Relaxed structures: La0.5Bi0.5Al0.75Sc0.25O3/NaSbO3 on PbTiO3(001)

Each layer is strained to the substrate's lattice, and an alloy is one ordered cell. In a superlattice, the layers' middles were held while the interfaces relaxed.

Bulk NaSbO3, strained in its (001) plane, started from a⁻a⁻c⁺ tilts (NaSbO3), relaxed in r2SCAN:
{"group": "Pnma", "cell": {"a": 5.564, "b": 7.618, "c": 5.564}, "sites": [["Na", "4c", 0.032, 0.75, 0.4912], ["O", "4c", 0.0203, 0.25, 0.0894], ["O", "8d", 0.2167, 0.0453, 0.7149], ["Sb", "4a", 0, 0, 0]]}

Bulk NaSbO3, strained in its (001) plane, started from a⁻a⁻c⁻ tilts (NaSbO3), relaxed in r2SCAN:
{"group": "C2/c", "cell": {"a": 9.422, "b": 5.564, "c": 5.564, "beta": 126.18}, "sites": [["Na", "4e", 0, 0.2641, 0.75], ["O", "4e", 0, 0.1553, 0.25], ["O", "8f", 0.2001, 0.4979, 0.198], ["Sb", "4d", 0.25, 0.25, 0.5]]}

A superlattice of the two layers (8 Al, 6 Bi, 5 La, 13 Na, 72 O, 13 Sb and 3 Sc atoms), relaxed in r2SCAN:
120
Lattice="5.564 0 0 0 5.564 0 0.1537 0.0449 45.7157" pbc="T T T"
O 4.121 1.361 0.315
O 4.367 4.106 0.275
O 0.341 0.157 1.799
Bi 0.019 2.431 1.765
O 2.506 2.884 1.812
La 2.823 5.547 1.907
O 4.414 1.467 3.548
O 4.081 4.451 3.66
Al 0.042 0.018 3.791
Sc 2.832 2.801 3.841
O 1.581 1.13 3.939
O 1.216 4.112 4.078
La 2.828 0.081 5.746
O 5.321 5.451 5.749
O 3.134 2.771 5.826
Bi 0.038 3.18 5.806
O 1.458 4.235 7.374
O 1.463 1.382 7.468
Al 0.056 0.016 7.621
Al 2.838 2.798 7.621
O 4.212 4.215 7.773
O 4.218 1.362 7.867
O 2.503 2.859 9.423
O 0.361 0.149 9.512
Bi 0.169 2.439 9.515
La 2.87 5.479 9.453
O 4.059 1.086 11.208
O 4.589 4.003 11.292
Al 0.084 0.024 11.431
Sc 2.866 2.806 11.431
O 1.143 1.61 11.57
O 1.672 4.527 11.654
Bi 5.563 3.174 13.347
O 5.371 5.464 13.35
La 2.862 0.134 13.408
O 3.229 2.754 13.439
O 1.53 4.258 14.969
O 1.515 1.406 15.052
Al 0.126 0.02 15.231
Al 2.854 2.818 15.235
O 4.291 4.213 15.387
O 4.271 1.361 15.492
O 2.571 2.904 17.034
O 0.458 0.157 17.099
Bi 0.095 2.441 17.081
La 2.909 5.473 17.079
O 4.202 1.221 18.655
O 4.575 4.081 18.838
Al 0.112 0.077 19.011
Sc 2.904 2.817 19.034
O 1.181 1.63 19.167
O 1.581 4.462 19.314
Bi 0.189 3.18 20.65
Na 2.858 0.198 20.877
O 3.325 2.694 21.041
O 5.248 5.504 20.976
O 1.673 4.362 22.496
O 1.34 1.608 22.559
Sb 0.109 0.067 22.888
Sb 2.932 2.813 22.92
O 4.498 4.039 23.244
O 4.122 1.256 23.305
O 0.657 0.143 24.783
Na 0.095 2.66 24.804
O 2.407 2.965 24.797
Na 2.972 5.428 24.826
O 4.129 1.262 26.339
O 4.508 4.043 26.336
Sb 0.149 0.049 26.684
Sb 2.929 2.832 26.693
O 1.345 1.625 27.028
O 1.734 4.407 27.039
Na 2.886 0.226 28.593
O 3.439 2.713 28.583
Na 0.199 3.008 28.593
O 5.212 5.497 28.58
O 1.35 1.621 30.134
O 1.74 4.403 30.134
Sb 0.154 0.045 30.479
Sb 2.936 2.827 30.479
O 4.132 1.251 30.824
O 4.522 4.033 30.824
O 0.651 0.158 32.384
Na 5.669 2.649 32.384
O 2.438 2.94 32.384
Na 2.985 5.431 32.384
O 4.132 1.251 33.943
O 4.522 4.033 33.943
Sb 0.154 0.045 34.288
Sb 2.936 2.827 34.288
O 1.35 1.621 34.634
O 1.74 4.403 34.634
Na 2.887 0.223 36.193
O 3.433 2.714 36.193
Na 0.203 3.005 36.193
O 5.22 5.496 36.193
O 1.356 1.618 37.743
O 1.742 4.401 37.735
Sb 0.162 0.044 38.103
Sb 2.941 2.828 38.085
O 4.138 1.253 38.436
O 4.528 4.032 38.435
O 0.669 0.154 40.007
Na 5.682 2.642 39.991
O 2.435 2.95 39.972
Na 3.002 5.437 39.996
O 4.161 1.256 41.532
O 4.544 4.036 41.541
Sb 2.964 2.827 41.849
Sb 0.179 0.044 41.931
O 1.404 1.62 42.236
O 1.775 4.386 42.247
Na 2.966 0.222 43.729
O 3.482 2.701 43.741
Na 0.225 2.975 43.76
O 5.333 5.543 43.819
O 1.398 1.691 45.525
O 1.818 4.519 45.467
Sb 2.97 2.926 45.58
Al 0.235 5.551 45.577
